Relaxed structures: Fe3Ni2

A uniaxial stress strained Fe3Ni2 along [100]. Positive strain is tensile. Indices refer to the conventional cell of the ordered crystal (P4/mmm). On the cubic axes of the simpler crystal in which Fe and Ni aren't told apart, [100] is of the type <110>. The atoms and the rest of the lattice relaxed, so that the only stress is the imposed one.

Fe3Ni2 (P4/mmm), spin-polarized, relaxed in r2SCAN:
{"group": "P4/mmm", "cell": {"a": 2.506, "c": 18.042}, "sites": [["Fe", "1a", 0, 0, 0], ["Fe", "1d", 0.5, 0.5, 0.5], ["Fe", "2g", 0, 0, 0.1965], ["Fe", "2g", 0, 0, 0.3923], ["Ni", "2h", 0.5, 0.5, 0.0981], ["Ni", "2h", 0.5, 0.5, 0.2946]]}

Fe3Ni2 (P4/mmm), -0.8% uniaxial strain along [100], spin-polarized, relaxed in r2SCAN:
{"group": "Pmmm", "cell": {"a": 2.486, "b": 2.506, "c": 18.124}, "sites": [["Fe", "1a", 0, 0, 0], ["Fe", "1h", 0.5, 0.5, 0.5], ["Fe", "2q", 0, 0, 0.1965], ["Fe", "2q", 0, 0, 0.3922], ["Ni", "2t", 0.5, 0.5, 0.0982], ["Ni", "2t", 0.5, 0.5, 0.2945]]}

Fe3Ni2 (P4/mmm), -0.8% uniaxial strain along [100], spin-polarized, relaxed in PBEsol:
{"group": "Pmmm", "cell": {"a": 2.424, "b": 2.442, "c": 18.175}, "sites": [["Fe", "1a", 0, 0, 0], ["Fe", "1h", 0.5, 0.5, 0.5], ["Fe", "2q", 0, 0, 0.1971], ["Fe", "2q", 0, 0, 0.3939], ["Ni", "2t", 0.5, 0.5, 0.0985], ["Ni", "2t", 0.5, 0.5, 0.2956]]}

Fe3Ni2 (P4/mmm), +0.8% uniaxial strain along [100], spin-polarized, relaxed in r2SCAN:
{"group": "Pmmm", "cell": {"a": 2.506, "b": 2.526, "c": 17.966}, "sites": [["Fe", "1a", 0, 0, 0], ["Fe", "1h", 0.5, 0.5, 0.5], ["Fe", "2q", 0, 0, 0.1966], ["Fe", "2q", 0, 0, 0.3925], ["Ni", "2t", 0.5, 0.5, 0.0981], ["Ni", "2t", 0.5, 0.5, 0.2948]]}

Fe3Ni2 (P4/mmm), +0.8% uniaxial strain along [100], spin-polarized, relaxed in PBEsol:
{"group": "Pmmm", "cell": {"a": 2.445, "b": 2.463, "c": 18.036}, "sites": [["Fe", "1a", 0, 0, 0], ["Fe", "1h", 0.5, 0.5, 0.5], ["Fe", "2q", 0, 0, 0.1971], ["Fe", "2q", 0, 0, 0.3938], ["Ni", "2t", 0.5, 0.5, 0.0985], ["Ni", "2t", 0.5, 0.5, 0.2957]]}

Fe3Ni2 (P4/mmm), +1.6% uniaxial strain along [100], spin-polarized, relaxed in r2SCAN:
{"group": "Pmmm", "cell": {"a": 2.506, "b": 2.546, "c": 17.874}, "sites": [["Fe", "1a", 0, 0, 0], ["Fe", "1h", 0.5, 0.5, 0.5], ["Fe", "2q", 0, 0, 0.1968], ["Fe", "2q", 0, 0, 0.3928], ["Ni", "2t", 0.5, 0.5, 0.0982], ["Ni", "2t", 0.5, 0.5, 0.2952]]}

Fe3Ni2 (P4/mmm), +1.6% uniaxial strain along [100], spin-polarized, relaxed in PBEsol:
{"group": "Pmmm", "cell": {"a": 2.448, "b": 2.482, "c": 17.955}, "sites": [["Fe", "1a", 0, 0, 0], ["Fe", "1h", 0.5, 0.5, 0.5], ["Fe", "2q", 0, 0, 0.1971], ["Fe", "2q", 0, 0, 0.3939], ["Ni", "2t", 0.5, 0.5, 0.0985], ["Ni", "2t", 0.5, 0.5, 0.2958]]}

Fe3Ni2 (P4/mmm), +1.6% uniaxial strain along [100], other dimensions held, spin-polarized, relaxed in r2SCAN:
{"group": "Pmmm", "cell": {"a": 2.506, "b": 2.546, "c": 18.05}, "sites": [["Fe", "1a", 0, 0, 0], ["Fe", "1h", 0.5, 0.5, 0.5], ["Fe", "2q", 0, 0, 0.1966], ["Fe", "2q", 0, 0, 0.3924], ["Ni", "2t", 0.5, 0.5, 0.0981], ["Ni", "2t", 0.5, 0.5, 0.2949]]}

Fe3Ni2 (P4/mmm), +1.6% uniaxial strain along [100], other dimensions held, spin-polarized, relaxed in PBEsol:
{"group": "Pmmm", "cell": {"a": 2.443, "b": 2.482, "c": 18.105}, "sites": [["Fe", "1a", 0, 0, 0], ["Fe", "1h", 0.5, 0.5, 0.5], ["Fe", "2q", 0, 0, 0.1971], ["Fe", "2q", 0, 0, 0.3938], ["Ni", "2t", 0.5, 0.5, 0.0985], ["Ni", "2t", 0.5, 0.5, 0.2956]]}
